Relaxed structures: Cmcm TiSi2(010) on Pnma BiCuS2(100)

9 cells of TiSi2(010) on 2 of BiCuS2(100), with [201] along [010]; the film is strained by +2.1% and −2.9% in the plane and +0.6% along its normal. The learned potential PET-MAD placed the film on the substrate, for up to three pairs of terminations. DFT then relaxed up to 6 Å on each side of the interface, with the rest of the substrate held and the rest of the film rigid, and the same atoms of each slab alone.

The interface (32 Bi, 32 Cu, 64 S, 72 Si and 36 Ti atoms), relaxed in r2SCAN+rVV10:
236
Lattice="-7.7835 0 0 -3.8918 -14.3842 0 0 0 50.4" pbc="T T F"
S -4.862 -2.696 6.853
S -0.971 -2.696 6.853
Bi -8.846 -7.991 7.255
Bi -4.954 -7.991 7.255
S -6.813 -6.044 7.585
S -2.921 -6.044 7.585
Bi -6.811 -1.061 7.553
Bi -2.92 -1.061 7.553
Cu -8.794 -4.564 8.045
Cu -4.902 -4.564 8.045
S -8.749 -12.819 8.437
S -4.858 -12.819 8.437
Cu -10.692 -11.657 8.467
Cu -6.8 -11.657 8.467
S -6.838 -9.457 8.545
S -2.946 -9.457 8.545
S -6.804 -1.455 10.102
S -2.912 -1.455 10.102
S -8.755 -4.617 10.272
S -4.863 -4.617 10.272
Bi -6.812 -6.36 10.721
Bi -2.921 -6.36 10.721
Cu -6.808 -9.674 10.822
Cu -2.917 -9.674 10.822
Bi -8.753 -13.505 10.909
Bi -4.862 -13.505 10.909
Cu -4.858 -2.434 10.907
Cu -0.966 -2.434 10.907
S -8.757 -8.658 11.569
S -4.865 -8.658 11.569
S -10.7 -11.811 11.654
S -6.809 -11.811 11.654
S -4.865 -2.588 13.173
S -0.973 -2.588 13.173
S -6.811 -5.77 13.273
S -2.919 -5.77 13.273
Bi -6.811 -0.89 13.85
Bi -2.919 -0.89 13.85
Cu -10.702 -11.911 13.94
Cu -6.811 -11.911 13.94
Cu -8.756 -4.719 13.987
Cu -4.865 -4.719 13.987
Bi -8.756 -8.082 14.078
Bi -4.865 -8.082 14.078
S -8.756 -12.962 14.654
S -4.865 -12.962 14.654
S -6.811 -9.78 14.754
S -2.919 -9.78 14.754
S -8.756 -4.604 16.263
S -4.865 -4.604 16.263
S -6.811 -1.422 16.363
S -2.919 -1.422 16.363
Bi -6.811 -6.302 16.939
Bi -2.919 -6.302 16.939
Cu -6.811 -9.665 17.029
Cu -2.919 -9.665 17.029
Cu -4.865 -2.473 17.076
Cu -0.973 -2.473 17.076
Bi -8.756 -13.495 17.167
Bi -4.865 -13.495 17.167
S -8.756 -8.614 17.743
S -4.865 -8.614 17.743
S -10.702 -11.797 17.843
S -6.811 -11.797 17.843
S -4.865 -2.588 19.352
S -0.973 -2.588 19.352
S -6.811 -5.77 19.452
S -2.919 -5.77 19.452
Bi -6.811 -0.89 20.028
Bi -2.919 -0.89 20.028
Cu -10.702 -11.911 20.119
Cu -6.811 -11.911 20.119
Cu -8.756 -4.719 20.166
Cu -4.865 -4.719 20.166
Bi -8.756 -8.082 20.256
Bi -4.865 -8.082 20.256
S -8.756 -12.962 20.833
S -4.865 -12.962 20.833
S -6.811 -9.78 20.933
S -2.919 -9.78 20.933
S -8.756 -4.604 22.441
S -4.865 -4.604 22.441
S -6.811 -1.422 22.541
S -2.919 -1.422 22.541
Bi -6.811 -6.302 23.118
Bi -2.919 -6.302 23.118
Cu -6.811 -9.665 23.208
Cu -2.919 -9.665 23.208
Bi -8.756 -13.495 23.346
Bi -4.865 -13.495 23.346
Cu -4.865 -2.473 23.255
Cu -0.973 -2.473 23.255
S -8.756 -8.614 23.922
S -4.865 -8.614 23.922
S -10.702 -11.797 24.022
S -6.811 -11.797 24.022
S -0.986 -2.654 25.513
S -4.869 -2.643 25.518
S -6.771 -5.811 25.674
S -2.94 -5.807 25.652
Bi -6.819 -0.958 26.143
Bi -2.926 -0.92 26.132
Cu -10.669 -12.081 26.268
Cu -6.86 -11.886 26.299
Cu -8.744 -4.784 26.302
Bi -8.764 -8.098 26.449
Bi -4.882 -8.123 26.462
Cu -4.848 -4.707 26.457
S -4.904 -13.068 26.797
S -2.924 -9.868 26.859
S -8.738 -13.095 26.967
S -6.855 -9.818 27.254
S -8.711 -4.731 28.571
S -4.717 -4.357 28.725
S -6.84 -1.594 28.68
S -2.882 -1.508 28.686
Cu -2.946 -9.841 29.064
Bi -4.83 -13.991 29.281
Bi -2.924 -6.214 29.293
Bi -8.814 -13.963 29.517
Cu -1.019 -2.729 29.616
Cu -6.902 -9.833 29.668
S -6.72 -12.123 30.02
S -10.84 -11.913 29.953
S -4.813 -8.96 30.025
S -8.991 -8.701 29.96
Bi -6.67 -6.018 30.011
Cu -4.597 -2.952 30.653
Si -0.788 -2.878 31.985
Si -6.017 -12.422 32.132
Si -3.576 -11.762 32.113
Si -4.28 -9.263 32.122
Si -9.564 -8.54 32.099
Si -2.55 -6.136 32.118
Si -6.208 -2.104 32.217
Si -3.808 -1.276 32.181
Si -1.458 -0.5 32.198
Si -10.706 -14.185 32.315
Si -8.903 -10.991 32.315
Si -6.703 -10.037 32.335
Si -7.212 -7.67 32.349
Si -7.983 -5.252 32.316
Si -5.525 -4.509 32.26
Si -3.074 -3.731 32.267
Si -4.888 -6.857 32.418
Si -8.427 -13.341 32.453
Ti -10.485 -10.145 34.12
Ti -4.432 -13.32 34.209
Ti -8.781 -6.94 34.225
Ti -7.045 -3.72 34.225
Ti -2.259 -2.137 34.203
Ti -7.439 -11.74 34.303
Ti -5.696 -8.522 34.268
Ti -3.973 -5.323 34.27
Ti -5.313 -0.57 34.313
Si -6.804 -14.14 34.85
Si -5.066 -10.927 34.847
Si -8.095 -9.34 34.835
Si -4.647 -2.949 34.823
Si -7.686 -1.328 34.846
Si -9.837 -12.529 34.861
Si -3.34 -7.732 34.866
Si -6.38 -6.13 34.854
Si -1.612 -4.533 34.859
Si -10.71 -14.12 36.427
Si -5.944 -12.53 36.412
Si -8.978 -10.922 36.416
Si -4.208 -9.334 36.414
Si -7.246 -7.734 36.419
Si -2.483 -6.132 36.426
Si -5.518 -4.529 36.419
Si -8.542 -2.932 36.419
Si -3.783 -1.346 36.404
Ti -8.327 -13.324 37.026
Ti -3.571 -11.726 37.026
Ti -6.598 -10.127 37.026
Ti -9.625 -8.529 37.026
Ti -4.868 -6.931 37.026
Ti -7.895 -5.332 37.026
Ti -3.138 -3.734 37.026
Ti -6.165 -2.136 37.026
Ti -1.409 -0.538 37.026
Si -6.814 -14.123 39.026
Si -4.435 -13.324 39.004
Si -9.841 -12.525 39.026
Si -7.462 -11.726 39.004
Si -5.085 -10.927 39.026
Si -10.489 -10.127 39.004
Si -8.111 -9.329 39.026
Si -5.732 -8.529 39.004
Si -3.355 -7.731 39.026
Si -8.759 -6.931 39.004
Si -6.382 -6.132 39.026
Si -4.003 -5.332 39.004
Si -1.625 -4.534 39.026
Si -7.03 -3.734 39.004
Si -4.652 -2.936 39.026
Si -2.273 -2.136 39.004
Si -7.679 -1.337 39.026
Si -5.3 -0.538 39.004
Ti -10.707 -14.127 40.975
Ti -5.951 -12.529 40.975
Ti -8.978 -10.93 40.975
Ti -4.221 -9.332 40.975
Ti -7.248 -7.734 40.975
Ti -2.491 -6.136 40.975
Ti -5.519 -4.537 40.975
Ti -8.545 -2.939 40.975
Ti -3.789 -1.341 40.975
Si -8.33 -13.327 41.665
Si -3.573 -11.729 41.665
Si -6.6 -10.13 41.665
Si -9.627 -8.532 41.665
Si -4.87 -6.934 41.665
Si -7.897 -5.336 41.665
Si -3.141 -3.737 41.665
Si -6.168 -2.139 41.665
Si -1.411 -0.541 41.665
Si -4.439 -13.328 43.373
Si -7.466 -11.73 43.373
Si -10.493 -10.131 43.373
Si -5.736 -8.533 43.373
Si -8.763 -6.935 43.373
Si -4.006 -5.337 43.373
Si -7.034 -3.738 43.373
Si -2.277 -2.14 43.373
Si -5.304 -0.542 43.373
Ti -6.817 -14.128 43.605
Ti -9.844 -12.53 43.605
Ti -5.087 -10.932 43.605
Ti -8.114 -9.334 43.605
Ti -3.358 -7.735 43.605
Ti -6.384 -6.137 43.605
Ti -1.628 -4.539 43.605
Ti -4.655 -2.941 43.605
Ti -7.682 -1.342 43.605

The strained slab of Cmcm TiSi2(010) alone (72 Si and 36 Ti atoms), relaxed in r2SCAN+rVV10:
108
Lattice="-7.7835 0 0 -3.8918 -14.3842 0 0 0 25.6" pbc="T T F"
Si -10.712 -14.118 6.981
Si -5.955 -12.52 6.98
Si -8.982 -10.922 6.98
Si -4.226 -9.323 6.98
Si -7.253 -7.725 6.981
Si -2.496 -6.128 6.98
Si -5.523 -4.528 6.98
Si -8.55 -2.931 6.98
Si -3.793 -1.332 6.98
Si -8.334 -13.319 7.132
Si -3.576 -11.721 7.132
Si -6.604 -10.122 7.132
Si -9.63 -8.525 7.132
Si -4.875 -6.926 7.132
Si -7.901 -5.328 7.132
Si -3.145 -3.729 7.132
Si -6.171 -2.131 7.132
Si -1.414 -0.533 7.132
Ti -4.442 -13.319 9.136
Ti -7.469 -11.721 9.136
Ti -10.496 -10.123 9.136
Ti -5.739 -8.524 9.136
Ti -8.766 -6.926 9.136
Ti -4.009 -5.328 9.136
Ti -7.036 -3.73 9.136
Ti -2.28 -2.131 9.136
Ti -5.307 -0.533 9.136
Si -6.82 -14.118 9.66
Si -9.847 -12.52 9.661
Si -5.09 -10.922 9.66
Si -8.117 -9.323 9.66
Si -3.361 -7.725 9.66
Si -6.388 -6.127 9.661
Si -1.631 -4.529 9.66
Si -4.658 -2.93 9.66
Si -7.685 -1.332 9.66
Si -10.712 -14.118 11.259
Si -5.955 -12.52 11.259
Si -8.982 -10.921 11.259
Si -4.226 -9.323 11.259
Si -7.253 -7.725 11.259
Si -2.496 -6.127 11.259
Si -5.523 -4.529 11.259
Si -8.55 -2.93 11.259
Si -3.793 -1.332 11.259
Ti -8.334 -13.319 11.908
Ti -3.577 -11.721 11.908
Ti -6.604 -10.122 11.908
Ti -9.631 -8.524 11.908
Ti -4.874 -6.926 11.908
Ti -7.901 -5.328 11.908
Ti -3.145 -3.729 11.908
Ti -6.171 -2.131 11.908
Ti -1.415 -0.533 11.908
Si -6.82 -14.119 13.908
Si -4.441 -13.319 13.885
Si -9.847 -12.52 13.908
Si -7.468 -11.721 13.885
Si -5.091 -10.922 13.908
Si -10.495 -10.122 13.885
Si -8.118 -9.324 13.908
Si -5.739 -8.524 13.885
Si -3.361 -7.726 13.908
Si -8.765 -6.926 13.885
Si -6.388 -6.127 13.908
Si -4.009 -5.328 13.885
Si -1.631 -4.529 13.908
Si -7.036 -3.729 13.885
Si -4.658 -2.931 13.908
Si -2.279 -2.131 13.885
Si -7.685 -1.333 13.908
Si -5.306 -0.533 13.885
Ti -10.713 -14.122 15.856
Ti -5.957 -12.524 15.856
Ti -8.984 -10.925 15.856
Ti -4.227 -9.327 15.856
Ti -7.254 -7.729 15.856
Ti -2.498 -6.131 15.856
Ti -5.525 -4.532 15.856
Ti -8.552 -2.934 15.856
Ti -3.795 -1.336 15.856
Si -8.336 -13.322 16.547
Si -3.579 -11.724 16.547
Si -6.606 -10.125 16.547
Si -9.633 -8.527 16.547
Si -4.877 -6.929 16.547
Si -7.903 -5.331 16.547
Si -3.147 -3.732 16.547
Si -6.174 -2.134 16.547
Si -1.417 -0.536 16.547
Si -4.445 -13.323 18.254
Si -7.472 -11.725 18.254
Si -10.499 -10.127 18.254
Si -5.742 -8.528 18.254
Si -8.769 -6.93 18.254
Si -4.013 -5.332 18.254
Si -7.04 -3.733 18.254
Si -2.283 -2.135 18.254
Si -5.31 -0.537 18.254
Ti -6.823 -14.123 18.486
Ti -9.85 -12.525 18.486
Ti -5.093 -10.927 18.486
Ti -8.12 -9.329 18.486
Ti -3.364 -7.731 18.486
Ti -6.391 -6.132 18.486
Ti -1.634 -4.534 18.486
Ti -4.661 -2.936 18.486
Ti -7.688 -1.337 18.486
